Relaxed structures: Ni2Al3 with Pd on 4 of 8 Ni sites and Sb on 1 of 12 Al sites

The cell and atoms relaxed within their starting symmetry. The learned potential PET-MAD chose the sites of any additives.

The crystal (Al11Ni4Pd4Sb), relaxed in r2SCAN:
20
Lattice="6.5159 0.0091 0.0016 -1.2531 6.4343 -0.0183 -2.6297 -3.2418 7.2041" pbc="T T T"
Al -1.267 6.36 0.051
Al 2.686 0.416 1.231
Pd 0.698 2.119 1.202
Al -1.217 3.779 1.189
Ni 3.366 5.312 1.186
Al 5.166 1.059 2.284
Al 1.24 4.417 2.34
Ni 0.576 -0.473 2.4
Pd 3.245 2.729 2.369
Al 5.192 -1.479 3.542
Al 1.218 1.561 3.615
Al 1.351 -1.078 4.741
Ni -0.505 0.414 4.802
Sb -2.448 1.932 4.818
Pd 1.98 3.74 4.778
Pd -0.69 -2.108 5.999
Ni 1.895 1.117 5.989
Al 3.737 -0.539 6.078
Al 0.038 2.711 6.099
Al 0.069 0.027 7.158
